Relaxed crystal structures

SnAs2Se4 (R-3m), relaxed in r2SCAN+rVV10:
{"group": "R-3m", "cell": {"a": 3.887, "c": 38.453}, "sites": [["Sn", "3a", 0, 0, 0], ["As", "6c", 0, 0, 0.4272], ["Se", "6c", 0, 0, 0.1298], ["Se", "6c", 0, 0, 0.2848]]}

IrSnAs (Pmn21), relaxed in r2SCAN+rVV10:
{"group": "Pmn2_1", "cell": {"a": 3.047, "b": 5.805, "c": 6.495}, "sites": [["Ir", "2a", 0, 0.722, 0], ["Sn", "2a", 0, 0.9201, 0.3659], ["As", "2a", 0, 0.5737, 0.6392]]}

IrSn3As3 (Cm), relaxed in r2SCAN+rVV10:
{"group": "Cm", "cell": {"a": 7.443, "b": 8.157, "c": 6.136, "beta": 118.73}, "sites": [["Ir", "2a", 0, 0, 0], ["Sn", "2a", 0.3991, 0, 0.1218], ["Sn", "4b", 0.9384, 0.2135, 0.6533], ["As", "2a", 0.6098, 0, 0.855], ["As", "4b", 0.064, 0.211, 0.3237]]}
